Relaxed point defects in Zn2InSbN4 (Pmn21)

Each is one defect in a periodic cell, named by the atoms that it adds and removes. Nearby atoms may have rearranged, and its site needn't be the most stable one. Unless it was free, the lattice is the bulk crystal's, which may come from another functional.

One N vacancy (In8N31Sb8Zn16, charge +1), loosely relaxed in r2SCAN+rVV10:
63
Lattice="6.7695 5.7805 -5.4616 6.7695 -5.7805 -5.4616 -6.7695 5.7805 -5.4616" pbc="T T T"
N 6.77 4.894 -14.238
Zn 5.115 3.835 -13.663
Zn 8.425 3.834 -13.662
N 6.771 1.026 -11.742
N 1.765 3.839 -11.597
N 4.993 3.817 -11.633
N 8.549 3.818 -11.632
N 1.783 9.603 -11.64
N 3.383 0.915 -11.49
N 10.159 0.915 -11.49
N 3.394 6.693 -11.515
Zn 5.103 1.908 -10.977
Zn 8.438 1.908 -10.976
Zn 1.694 1.921 -10.944
Sb 3.401 4.779 -10.927
In 6.769 4.786 -10.932
Zn 1.711 7.713 -10.929
N 3.371 -1.075 -8.91
N 10.171 -1.075 -8.91
N -1.601 1.965 -8.905
N 1.602 1.965 -8.906
N 5.158 1.978 -8.928
N 8.382 1.978 -8.927
N 3.402 4.772 -8.922
N -1.582 7.741 -8.908
N 1.585 7.742 -8.907
N 6.771 -0.886 -8.772
N 6.77 4.893 -8.775
Sb 0.001 6.642 -8.31
Zn 5.091 -1.903 -8.197
Zn 8.45 -1.904 -8.197
Sb 0 1.016 -8.17
In 3.407 0.965 -8.217
Sb 6.77 1.041 -8.206
In 10.133 0.965 -8.216
Zn 5.101 3.871 -8.21
Zn 8.439 3.871 -8.209
In -3.37 6.825 -8.191
In 3.373 6.825 -8.19
Zn -1.974 3.708 -8.116
Zn 1.975 3.708 -8.116
N 6.771 -4.722 -6.183
N 0.001 1.062 -6.175
N 6.771 1.09 -6.203
N -1.78 3.827 -6.163
N 1.783 3.825 -6.163
N 4.988 3.823 -6.179
N 5.008 -1.941 -6.136
N 3.378 0.913 -6.054
Zn 5.078 -3.859 -5.482
Sb 3.373 -1.002 -5.466
In 6.771 -0.944 -5.49
Zn -1.693 1.918 -5.453
Zn 1.695 1.918 -5.452
Zn 5.061 1.933 -5.468
In 0.002 4.81 -5.465
In 6.77 4.787 -5.474
Sb -3.399 4.778 -5.447
Sb 3.401 4.779 -5.447
N 3.368 -1.009 -3.46
N -1.604 1.984 -3.427
N 1.605 1.982 -3.425
Sb 0 1.029 -2.721

One N vacancy (In8N31Sb8Zn16, charge -1), loosely relaxed in r2SCAN+rVV10:
63
Lattice="6.7695 5.7805 -5.4616 6.7695 -5.7805 -5.4616 -6.7695 5.7805 -5.4616" pbc="T T T"
N 6.77 4.915 -14.289
Zn 5.127 3.887 -13.665
Zn 8.413 3.887 -13.667
N 6.77 1.028 -11.655
N 1.793 3.819 -11.63
N 5.059 3.859 -11.612
N 8.485 3.857 -11.615
N 1.797 9.583 -11.623
N 3.431 0.883 -11.491
N 10.108 0.881 -11.493
N 3.397 6.672 -11.529
Zn 1.699 1.899 -10.968
Zn 5.113 1.953 -10.93
Zn 8.427 1.952 -10.93
In 0 4.759 -10.922
Sb 3.411 4.751 -10.925
In 6.774 5.059 -10.886
Zn 1.697 7.692 -10.934
N -1.623 1.973 -8.976
N 1.617 1.969 -8.972
N 3.385 -1.066 -8.919
N 10.155 -1.066 -8.917
N 5.162 1.954 -8.895
N 8.374 1.955 -8.895
N 3.383 4.734 -8.924
N -1.604 7.748 -8.899
N 1.604 7.747 -8.9
N 6.769 -0.902 -8.778
N 0 4.874 -8.761
N 6.769 4.826 -8.674
Zn 5.078 -1.908 -8.192
Zn 8.461 -1.907 -8.191
In 3.361 0.997 -8.243
Sb 6.769 1.015 -8.185
In 10.175 0.997 -8.244
Zn -1.696 3.834 -8.227
Zn 1.694 3.833 -8.226
Zn 5.067 3.852 -8.195
Zn 8.472 3.852 -8.195
In -3.367 6.768 -8.181
Sb 0 6.795 -8.194
In 3.368 6.767 -8.181
Sb -0.005 1.063 -8.131
N 6.769 -4.712 -6.225
N 4.977 -1.961 -6.171
N 6.77 1.032 -6.18
N -1.758 3.746 -6.168
N 1.758 3.743 -6.166
N 4.973 3.802 -6.161
N 3.373 0.893 -6.067
Zn 5.068 -3.881 -5.509
Sb 3.36 -1.028 -5.464
Zn 5.073 1.911 -5.471
Sb -3.366 4.738 -5.453
Sb 3.366 4.736 -5.453
In 0 4.768 -5.477
In 6.769 4.807 -5.499
Zn -1.76 1.883 -5.396
Zn 1.757 1.88 -5.393
N 3.385 -1.045 -3.463
N -1.622 1.968 -3.404
N 1.623 1.97 -3.401
Sb 0.001 0.991 -2.756

One Sb vacancy (In8N32Sb7Zn16, charge -5), relaxed in r2SCAN+rVV10:
63
Lattice="6.7695 5.7805 -5.4616 6.7695 -5.7805 -5.4616 -6.7695 5.7805 -5.4616" pbc="T T T"
N 6.772 4.692 -14.017
Zn 5.06 3.839 -13.71
Zn 8.485 3.837 -13.711
In 3.564 6.792 -13.705
N 6.773 1.076 -11.633
N 4.927 3.772 -11.647
N 8.617 3.773 -11.648
N 1.758 3.885 -11.643
N 1.725 9.649 -11.587
N 3.419 0.889 -11.504
N 10.126 0.89 -11.505
N 3.374 6.675 -11.524
In 6.772 4.874 -11.333
Zn 1.597 1.9 -10.979
Zn 1.694 7.724 -10.96
Zn 5.057 1.926 -10.861
Zn 8.488 1.927 -10.861
In 0.002 4.779 -10.857
Sb 3.379 4.763 -10.891
In 0.002 10.805 -10.65
N -1.683 2.052 -9.066
N 1.686 2.054 -9.065
N 3.409 -1.057 -8.936
N 10.135 -1.057 -8.936
N 3.424 4.75 -8.895
N 6.771 4.731 -8.922
N -1.628 7.679 -8.925
N 1.632 7.679 -8.925
N 6.771 -0.903 -8.81
N 5.145 1.913 -8.837
N 8.398 1.912 -8.838
N 0.002 4.907 -8.709
Zn 5.086 -1.889 -8.187
Zn 8.456 -1.889 -8.188
In 3.209 1.011 -8.245
Sb 6.771 1 -8.178
Zn -1.66 3.753 -8.236
Zn 1.666 3.756 -8.236
Zn 5.14 3.855 -8.189
Zn 8.403 3.855 -8.189
In -3.392 6.764 -8.168
Sb 0.002 6.829 -8.18
In 3.396 6.764 -8.17
N 5.016 -1.897 -6.18
N 6.771 1.036 -6.176
N -1.786 3.829 -6.19
N 1.792 3.83 -6.19
N 3.401 0.894 -6.063
N 5.049 3.87 -6.125
Zn 5.173 -3.881 -5.521
Zn -1.749 1.942 -5.466
Zn 1.754 1.943 -5.466
Zn 5.079 1.944 -5.499
Sb -3.394 4.766 -5.465
In 0.003 4.775 -5.51
Sb 3.399 4.767 -5.465
Sb 3.396 -1.017 -5.428
N 0.003 1.101 -5.359
N 3.35 -1.03 -3.433
N -1.699 2.033 -3.38
N 1.704 2.033 -3.381
Sb 0.003 0.95 -3.137
N 0.003 1.027 -0.985

One Sb vacancy (In8N32Sb7Zn16, charge -4, atomic moments summing to 0.7 μB), relaxed in r2SCAN+rVV10:
63
Lattice="6.7695 5.7805 -5.4616 6.7695 -5.7805 -5.4616 -6.7695 5.7805 -5.4616" pbc="T T T"
N 6.772 4.732 -14.036
Zn 5.077 3.839 -13.713
Zn 8.467 3.839 -13.713
In 3.559 6.779 -13.7
N 4.935 3.773 -11.65
N 8.609 3.774 -11.65
N 6.772 1.069 -11.633
N 1.763 3.869 -11.628
N 1.735 9.638 -11.594
N 3.404 0.896 -11.484
N 10.139 0.896 -11.484
N 3.379 6.676 -11.529
In 6.772 4.874 -11.319
Zn 1.587 1.891 -11.005
Zn 1.695 7.718 -10.958
Zn 5.065 1.927 -10.872
Zn 8.479 1.927 -10.872
In 0.002 4.786 -10.87
Sb 3.387 4.765 -10.902
In 0.002 10.765 -10.683
N -1.665 2.08 -9.069
N 1.668 2.081 -9.069
N 3.401 -1.055 -8.928
N 10.142 -1.055 -8.929
N 3.414 4.731 -8.901
N 6.771 4.732 -8.917
N -1.629 7.678 -8.922
N 1.634 7.677 -8.922
N 6.771 -0.906 -8.798
N 5.131 1.913 -8.843
N 8.411 1.913 -8.843
N 0.002 4.912 -8.72
Zn 5.082 -1.897 -8.18
Zn 8.461 -1.897 -8.181
In 3.215 0.997 -8.238
Sb 6.771 1.001 -8.181
Zn -1.66 3.802 -8.227
Zn 1.664 3.803 -8.227
Zn 5.142 3.855 -8.191
Zn 8.401 3.855 -8.191
In -3.387 6.756 -8.159
Sb 0.002 6.831 -8.18
In 3.392 6.754 -8.159
N 5.011 -1.911 -6.166
N 6.772 1.039 -6.182
N -1.788 3.833 -6.187
N 1.793 3.834 -6.187
N 3.395 0.896 -6.068
N 5.04 3.859 -6.132
Zn 5.186 -3.89 -5.543
Zn -1.749 1.948 -5.457
Zn 1.753 1.949 -5.457
Zn 5.078 1.939 -5.497
Sb -3.397 4.764 -5.459
In 0.002 4.774 -5.497
Sb 3.403 4.764 -5.459
Sb 3.388 -1.015 -5.439
N 0.002 1.107 -5.361
N 3.36 -1.049 -3.438
N -1.705 2.025 -3.374
N 1.71 2.025 -3.374
Sb 0.002 0.95 -3.14
N 0.002 1.018 -0.983

One In vacancy (In7N32Sb8Zn16, charge -2, atomic moments summing to 0.7 μB), loosely relaxed in r2SCAN+rVV10:
63
Lattice="6.7695 5.7805 -5.4616 6.7695 -5.7805 -5.4616 -6.7695 5.7805 -5.4616" pbc="T T T"
N 6.772 4.872 -14.228
Zn 5.073 3.857 -13.647
Zn 8.472 3.858 -13.647
N 6.773 1.17 -11.662
N 1.845 3.743 -11.71
N 4.991 3.847 -11.618
N 8.554 3.848 -11.618
N 1.789 9.601 -11.628
N 3.388 0.902 -11.498
N 10.157 0.899 -11.498
N 3.393 6.685 -11.501
Zn 1.678 7.659 -10.953
Zn 5.077 1.942 -10.933
Zn 8.469 1.943 -10.932
Zn 1.66 1.959 -10.936
Sb 3.332 4.762 -10.938
In 6.773 4.791 -10.925
N 3.392 -1.052 -8.907
N 10.155 -1.053 -8.909
N 6.774 -0.886 -8.913
N -1.608 1.945 -8.9
N 1.615 1.944 -8.9
N 5.165 1.955 -8.907
N 8.382 1.956 -8.907
N 3.393 4.732 -8.934
N -1.61 7.75 -8.912
N 1.616 7.751 -8.912
N 6.772 4.873 -8.765
N 0.003 4.839 -8.333
Zn 5.15 -1.886 -8.198
Zn 8.397 -1.887 -8.2
Sb 0.003 1.015 -8.191
In 3.398 0.994 -8.197
Sb 6.774 0.989 -8.166
In 10.148 0.994 -8.199
Zn 5.076 3.845 -8.206
Zn 8.469 3.847 -8.205
Zn -1.693 3.864 -8.243
Zn 1.698 3.863 -8.244
Sb 0.003 6.782 -8.215
In 3.384 6.774 -8.199
N 6.772 -4.772 -6.176
N 4.933 -2.037 -6.247
N 0.003 1.057 -6.19
N 6.773 1.174 -6.221
N -1.819 3.784 -6.156
N 1.825 3.782 -6.157
N 4.987 3.817 -6.168
N 3.383 0.903 -6.038
In 0.003 4.834 -5.681
Zn 5.113 -3.821 -5.474
Sb 3.447 -1.021 -5.478
Zn -1.697 1.914 -5.458
Zn 1.703 1.913 -5.457
Zn 5.098 1.875 -5.49
In 6.772 4.744 -5.469
Sb -3.383 4.761 -5.445
Sb 3.389 4.759 -5.446
N 3.382 -1.049 -3.473
N -1.596 1.955 -3.428
N 1.602 1.954 -3.427
Sb 0.002 1.006 -2.711
In 3.391 0.992 -2.738

One interstitial N atom (In8N33Sb8Zn16, charge +1), loosely relaxed in r2SCAN+rVV10:
65
Lattice="6.7695 5.7805 -5.4616 6.7695 -5.7805 -5.4616 -6.7695 5.7805 -5.4616" pbc="T T T"
N 6.722 4.911 -14.263
Zn 5.025 3.869 -13.765
Zn 8.383 3.955 -13.707
N 6.759 1.048 -11.694
N 1.754 3.807 -11.71
N 4.986 3.806 -11.712
N 8.542 3.81 -11.68
N 3.363 6.698 -11.621
N 1.757 9.61 -11.649
N 3.363 0.91 -11.518
N 10.137 1.007 -11.376
Sb 3.373 4.78 -11.086
Zn 1.679 1.925 -10.97
Zn 5.056 1.917 -10.983
In 6.754 4.784 -10.988
Zn 1.693 7.702 -10.996
Zn 8.372 1.954 -10.893
N 10.137 -1.06 -9.093
N 1.538 7.822 -8.968
N 3.36 -1.044 -8.933
N 5.173 1.908 -8.947
N -1.609 2.003 -8.895
N 1.578 1.995 -8.92
N 8.338 1.984 -8.893
N 3.75 4.588 -8.919
N -1.64 7.739 -8.925
N 6.773 -0.909 -8.78
N -0.099 4.907 -8.847
N 6.829 4.901 -8.835
In 10.139 0.965 -8.358
Zn 8.481 -1.922 -8.318
Zn 5.093 -1.866 -8.244
Sb -0.032 1.025 -8.199
In 3.366 1.017 -8.224
Sb 6.771 0.992 -8.189
Zn 5.385 3.72 -8.164
Zn -1.762 3.883 -8.21
Zn 8.48 3.871 -8.21
Sb -0.028 6.814 -8.232
Zn 1.294 3.772 -8.068
N 2.957 5.033 -8.049
In 3.309 7.318 -7.971
N 6.746 -4.729 -6.213
N 4.96 -1.969 -6.217
N -0.029 1.05 -6.204
N 6.75 1.048 -6.197
N -1.81 3.827 -6.181
N 5.017 3.791 -6.203
N 3.361 0.906 -6.072
N 1.678 3.762 -6.121
Sb 3.358 4.777 -5.672
Sb 3.368 -1.008 -5.489
In 6.748 -1.002 -5.533
Zn -1.739 1.915 -5.52
Zn 1.668 1.872 -5.458
Zn 5.049 1.909 -5.482
Sb -3.413 4.776 -5.476
In -0.059 4.811 -5.457
In 6.753 4.794 -5.483
Zn 5.12 -3.827 -5.438
N 3.359 -1.04 -3.496
N -1.642 1.974 -3.479
N 1.574 1.945 -3.449
In 3.358 0.994 -2.758
Sb -0.035 1.02 -2.749

One interstitial N atom (In8N33Sb8Zn16, charge +3), loosely relaxed in r2SCAN+rVV10:
65
Lattice="6.7695 5.7805 -5.4616 6.7695 -5.7805 -5.4616 -6.7695 5.7805 -5.4616" pbc="T T T"
N 6.76 4.839 -14.23
Zn 5.126 3.787 -13.751
Zn 8.432 3.892 -13.666
N 6.761 1.033 -11.646
N 1.739 3.757 -11.647
N 5.028 3.757 -11.645
N 8.554 3.784 -11.644
N 3.385 6.73 -11.629
N 1.777 9.574 -11.625
N 3.386 0.874 -11.481
Sb 3.384 4.782 -11.485
N 10.155 0.897 -11.404
Zn 1.711 1.86 -10.911
Zn 5.058 1.858 -10.912
Zn 8.396 1.921 -10.902
In 6.793 4.761 -10.92
Zn 1.687 7.683 -10.95
In 0.036 10.573 -10.909
N 3.381 4.992 -9.082
N 3.384 -1.093 -8.913
N 10.154 -1.057 -8.883
N 1.583 1.906 -8.875
N 5.188 1.907 -8.877
N -1.557 1.98 -8.9
N 8.328 1.98 -8.9
N -1.607 7.687 -8.899
N 1.595 7.733 -8.918
N 6.778 -0.941 -8.769
N -0.012 4.865 -8.773
N 6.778 4.865 -8.771
N 3.38 4.029 -8.463
In 10.155 1.089 -8.374
Zn 8.41 -1.994 -8.292
Zn 5.106 -1.887 -8.205
In 3.386 0.947 -8.187
Sb -0.028 0.95 -8.164
Sb 6.798 0.951 -8.165
Zn -1.724 3.861 -8.185
Zn 8.491 3.861 -8.185
In -3.385 6.727 -8.18
Sb 0.001 6.776 -8.174
Zn 1.266 3.635 -7.995
Zn 5.497 3.636 -7.996
In 3.385 7.233 -7.976
N 6.778 -4.747 -6.183
N 4.982 -1.998 -6.183
N -0.009 1.012 -6.171
N 6.779 1.012 -6.172
N -1.779 3.793 -6.163
N 1.757 3.784 -6.093
N 5.01 3.783 -6.092
N 3.385 0.871 -6.037
Sb 3.384 -1.045 -5.455
In 6.742 -1.02 -5.46
Zn 1.706 1.847 -5.451
Zn 5.064 1.847 -5.451
Zn -1.687 1.902 -5.488
Sb -3.385 4.735 -5.453
Zn 5.142 -3.86 -5.44
Sb 3.384 4.737 -5.437
In -0.039 4.793 -5.447
N 3.384 -1.08 -3.461
N -1.595 1.954 -3.457
N 1.606 1.905 -3.437
Sb -0.002 0.996 -2.711

One interstitial N atom (In8N33Sb8Zn16, charge -1), loosely relaxed in r2SCAN+rVV10:
65
Lattice="6.7695 5.7805 -5.4616 6.7695 -5.7805 -5.4616 -6.7695 5.7805 -5.4616" pbc="T T T"
N 6.615 4.71 -14.18
Zn 8.431 3.915 -13.677
Zn 4.955 3.777 -13.622
N 1.746 3.888 -11.691
N 3.432 0.876 -11.568
N 6.77 1.076 -11.644
N 4.931 3.808 -11.591
N 8.532 3.816 -11.637
N 1.763 9.621 -11.595
N 10.157 0.925 -11.483
N 3.362 6.674 -11.48
Zn 1.77 1.952 -11.083
Zn 5.05 1.912 -10.904
Zn 8.465 1.921 -10.918
In 6.736 4.736 -10.91
In -0.009 4.794 -10.905
Sb 3.34 4.759 -10.853
Zn 1.689 7.713 -10.917
In 0.008 10.634 -10.875
N 1.449 1.151 -9.185
N 2.23 2.407 -9.08
N 3.427 -1.073 -8.884
N 10.119 -1.05 -8.929
N -1.666 1.947 -8.868
N 5.267 1.986 -8.898
N 8.408 1.981 -8.886
N 3.457 4.884 -8.871
N -1.643 7.701 -8.91
N 1.585 7.773 -8.891
N 6.776 -0.88 -8.779
N 6.783 4.866 -8.768
N -0.013 4.897 -8.745
Zn 5.12 -1.898 -8.183
Zn 8.44 -1.917 -8.238
In 3.497 1.005 -8.166
Sb 6.819 1.026 -8.173
In 10.121 0.972 -8.165
Zn -1.698 3.849 -8.181
Zn 5.072 3.869 -8.189
Zn 8.461 3.868 -8.169
Zn 1.735 4.01 -8.157
Sb -0.016 6.822 -8.178
In 3.391 6.888 -8.174
Sb -0.149 0.851 -8.14
N 6.766 -4.701 -6.238
N 6.766 1.058 -6.172
N -1.798 3.821 -6.156
N 4.999 3.842 -6.156
N 4.989 -1.965 -6.15
N -0.049 1.02 -6.138
N 1.758 3.843 -6.144
N 3.377 0.9 -6.022
Sb 3.37 -1.028 -5.463
Zn -1.737 1.926 -5.462
Zn 1.671 1.92 -5.509
Zn 5.078 1.944 -5.474
In -0.028 4.808 -5.471
Sb 3.384 4.779 -5.46
Zn 5.097 -3.866 -5.445
Sb -3.395 4.784 -5.423
N 3.38 -1.09 -3.469
N 1.597 1.955 -3.462
N -1.593 2.01 -3.45
In 3.362 0.944 -2.783
Sb -0.02 1.01 -2.76

One interstitial N atom (In8N33Sb8Zn16, charge -3), loosely relaxed in r2SCAN+rVV10:
65
Lattice="6.7695 5.7805 -5.4616 6.7695 -5.7805 -5.4616 -6.7695 5.7805 -5.4616" pbc="T T T"
N 6.727 4.975 -14.188
Zn 5.082 3.828 -13.632
Zn 8.447 4.099 -13.527
N 6.807 1.066 -11.75
N 1.767 3.734 -11.725
N 10.151 0.892 -11.564
N 4.888 3.857 -11.616
N 3.507 6.672 -11.608
N 1.762 9.559 -11.602
N 3.395 0.868 -11.501
N 8.517 3.895 -11.53
Zn 1.71 1.905 -10.971
Zn 5.111 1.948 -11.021
Zn 8.456 1.933 -10.995
In 6.667 4.808 -10.936
Zn 1.714 7.605 -10.87
In 0.013 10.541 -10.865
In 0.045 4.769 -10.808
Sb 3.212 4.83 -10.792
N 1.629 5.85 -9.808
N 10.169 -1.117 -8.992
N 5.222 1.931 -8.99
N 6.784 -0.962 -8.895
N 3.41 -0.945 -8.856
N 8.397 1.923 -8.937
N -1.66 1.96 -8.947
N 1.602 2.003 -8.928
N -1.518 7.712 -8.919
N 3.629 4.568 -8.811
N 6.836 4.875 -8.779
N 1.625 8.114 -8.722
N -0.262 4.722 -8.497
Zn 8.462 -1.949 -8.253
Sb 6.783 0.94 -8.261
Zn 1.687 3.961 -8.274
Sb 0.188 6.724 -8.349
In 3.284 6.736 -8.316
Zn 5.093 -1.915 -8.205
In 10.156 0.902 -8.24
Sb -0.026 1.111 -8.192
In 3.415 1.114 -8.208
Zn 5.251 3.777 -8.171
Zn 8.457 3.809 -8.187
In -3.303 6.777 -8.194
Zn -1.892 3.784 -8.108
N 6.709 1.027 -6.303
N 6.762 -4.764 -6.178
N 4.995 -1.936 -6.156
N 0.025 1.089 -6.193
N 1.796 3.802 -6.207
N -1.852 3.775 -6.072
N 5.04 3.796 -6.144
N 3.388 0.929 -6.045
In -0.025 4.806 -5.637
Zn 5.05 -3.86 -5.52
Zn 1.705 1.928 -5.462
Zn 5.108 1.895 -5.477
Sb 3.402 4.753 -5.526
Sb 3.388 -0.983 -5.435
Zn -1.693 1.889 -5.44
Sb -3.424 4.752 -5.39
N 3.318 -1.034 -3.444
N -1.607 1.938 -3.405
N 1.633 1.908 -3.437
Sb 0.01 0.992 -2.717

One interstitial N atom (In8N33Sb8Zn16, charge +2, atomic moments summing to 0.7 μB), loosely relaxed in r2SCAN+rVV10:
65
Lattice="6.7695 5.7805 -5.4616 6.7695 -5.7805 -5.4616 -6.7695 5.7805 -5.4616" pbc="T T T"
N 6.73 4.904 -14.28
Zn 5.082 3.842 -13.781
Zn 8.382 3.954 -13.707
N 6.753 1.051 -11.679
N 1.735 3.785 -11.681
N 5.032 3.775 -11.73
N 8.543 3.806 -11.679
N 3.368 6.705 -11.6
N 1.758 9.599 -11.646
N 3.364 0.905 -11.512
N 10.134 0.968 -11.376
Sb 3.394 4.757 -11.315
Zn 5.052 1.898 -10.961
In 6.773 4.79 -10.969
Zn 1.686 7.7 -10.969
Zn 1.682 1.893 -10.945
Zn 8.366 1.953 -10.894
N 3.715 4.589 -9.131
N 10.133 -1.043 -8.967
N 3.363 -1.052 -8.931
N 5.156 1.935 -8.925
N -1.6 2.007 -8.893
N 1.572 1.979 -8.904
N 8.323 2.001 -8.898
N -1.632 7.725 -8.936
N 1.559 7.802 -8.941
N 6.769 -0.893 -8.786
N -0.074 4.904 -8.816
N 6.79 4.904 -8.816
N 2.915 5.056 -8.366
Zn 8.427 -1.944 -8.305
In 10.133 1.048 -8.347
Zn 5.104 -1.85 -8.237
Sb -0.036 1.008 -8.192
In 3.361 0.999 -8.212
Sb 6.763 1.004 -8.184
Zn -1.759 3.887 -8.199
Zn 8.47 3.884 -8.205
Sb -0.021 6.817 -8.21
Zn 1.282 3.731 -8.051
Zn 5.366 3.733 -8.143
In 3.337 7.357 -7.937
N 6.749 -4.725 -6.206
N 4.966 -1.975 -6.208
N -0.028 1.049 -6.199
N 6.752 1.053 -6.192
N -1.806 3.82 -6.176
N 4.971 3.821 -6.195
N 3.36 0.902 -6.06
N 1.722 3.799 -6.124
Sb 3.368 -1.016 -5.486
In 6.737 -0.989 -5.506
Zn -1.721 1.921 -5.5
Zn 1.675 1.885 -5.466
Zn 5.042 1.91 -5.492
Sb -3.411 4.767 -5.472
In -0.056 4.813 -5.464
Sb 3.357 4.776 -5.517
In 6.757 4.797 -5.501
Zn 5.128 -3.834 -5.429
N 3.359 -1.044 -3.49
N 1.574 1.943 -3.452
N -1.636 1.985 -3.466
In 3.359 0.988 -2.753
Sb -0.037 1.028 -2.737

One interstitial N atom (In8N33Sb8Zn16, charge -2, atomic moments summing to 0.8 μB), loosely relaxed in r2SCAN+rVV10:
65
Lattice="6.7695 5.7805 -5.4616 6.7695 -5.7805 -5.4616 -6.7695 5.7805 -5.4616" pbc="T T T"
N 6.738 4.946 -14.199
Zn 5.085 3.828 -13.636
Zn 8.466 4.08 -13.567
N 6.806 1.061 -11.746
N 1.761 3.752 -11.69
N 4.899 3.862 -11.617
N 8.522 3.875 -11.565
N 3.45 6.69 -11.557
N 1.77 9.574 -11.612
N 3.394 0.881 -11.511
N 10.151 0.888 -11.548
Zn 1.705 1.903 -10.963
Zn 5.107 1.947 -11.017
Zn 8.461 1.927 -10.985
In 0.014 4.778 -10.863
In 6.687 4.799 -10.937
Zn 1.697 7.654 -10.884
In 0.011 10.55 -10.881
Sb 3.241 4.814 -10.806
N 1.581 5.885 -9.78
N 10.169 -1.106 -8.964
N 5.213 1.939 -8.984
N 3.419 -0.96 -8.882
N 6.784 -0.945 -8.868
N -1.653 1.943 -8.933
N 8.4 1.935 -8.934
N 1.604 1.979 -8.921
N -1.526 7.709 -8.921
N 3.574 4.575 -8.815
N 6.821 4.875 -8.779
N 1.639 8.075 -8.768
N -0.191 4.712 -8.554
Sb 6.783 0.964 -8.258
Sb 0.158 6.734 -8.329
In 3.314 6.736 -8.279
Zn 5.093 -1.918 -8.212
Zn 8.461 -1.942 -8.234
In 10.149 0.916 -8.217
Sb -0.022 1.08 -8.189
In 3.417 1.089 -8.21
Zn 5.22 3.788 -8.174
Zn 8.459 3.823 -8.196
Zn 1.697 3.906 -8.232
In -3.317 6.776 -8.203
Zn -1.848 3.78 -8.136
N 6.724 1.049 -6.293
N 6.763 -4.756 -6.181
N 4.984 -1.947 -6.166
N 0.012 1.079 -6.19
N 1.797 3.8 -6.183
N -1.829 3.788 -6.106
N 5.031 3.8 -6.146
N 3.385 0.921 -6.046
In -0.012 4.805 -5.596
Zn 5.054 -3.864 -5.508
Zn 1.699 1.919 -5.459
Zn 5.097 1.899 -5.481
Sb 3.403 4.753 -5.499
Sb 3.382 -0.992 -5.444
Zn -1.695 1.9 -5.446
Sb -3.406 4.763 -5.416
N 3.343 -1.04 -3.451
N -1.607 1.939 -3.413
N 1.628 1.922 -3.433
Sb 0.01 0.996 -2.719

One interstitial Zn atom (In8N32Sb8Zn17, charge +2), relaxed in r2SCAN+rVV10:
65
Lattice="6.7695 5.7805 -5.4616 6.7695 -5.7805 -5.4616 -6.7695 5.7805 -5.4616" pbc="T T T"
N 6.774 4.887 -14.268
Zn 8.419 3.814 -13.694
Zn 5.088 3.889 -13.65
In 3.385 6.851 -13.606
N 8.554 3.847 -11.671
N 1.749 9.542 -11.702
N 6.77 1.039 -11.642
N 1.774 3.801 -11.62
N 4.994 3.801 -11.619
N 3.385 0.848 -11.465
N 10.154 0.988 -11.516
N 3.384 6.677 -11.463
In 6.777 4.796 -10.978
Zn 1.697 1.906 -10.935
Zn 5.071 1.905 -10.935
Zn 8.451 1.959 -10.948
Sb 3.384 4.752 -10.932
Zn 1.683 7.67 -10.931
N 3.384 -1.283 -9.036
N -1.597 1.965 -8.926
N 1.666 1.971 -8.859
N 5.102 1.97 -8.861
N 8.366 1.965 -8.926
N 3.383 4.703 -8.91
N 1.589 7.71 -8.91
N -1.617 7.768 -8.878
N 10.153 -0.988 -8.84
N 6.763 -0.893 -8.806
N -0.064 4.913 -8.818
N 6.831 4.913 -8.818
In 3.384 0.688 -8.463
Zn -1.707 3.863 -8.266
Zn 8.475 3.864 -8.267
Zn 1.566 3.959 -8.339
Zn 5.202 3.958 -8.339
Zn 5.119 -1.967 -8.231
Zn 8.449 -1.891 -8.189
Sb 0.004 1.024 -8.209
Sb 6.764 1.024 -8.211
In -3.385 6.791 -8.175
Sb -0.015 6.808 -8.178
In 3.384 6.78 -8.219
Zn 3.383 2.802 -7.11
N 6.769 -4.742 -6.18
N 4.984 -1.933 -6.209
N 3.384 0.948 -6.17
N -0.005 1.051 -6.215
N 6.774 1.051 -6.216
N -1.75 3.762 -6.24
N 1.863 3.84 -6.167
N 4.905 3.84 -6.167
Sb -3.385 4.66 -5.57
Zn 5.087 -3.822 -5.486
Sb 3.384 -0.984 -5.504
In 6.761 -0.985 -5.516
Zn -1.685 1.889 -5.47
In -0.011 4.768 -5.503
In 6.779 4.767 -5.503
Zn 1.606 1.882 -5.397
Zn 5.161 1.882 -5.398
Sb 3.384 4.927 -5.346
N 3.384 -1.007 -3.507
N -1.591 1.929 -3.448
N 1.616 1.987 -3.415
Sb 0.014 1.027 -2.716
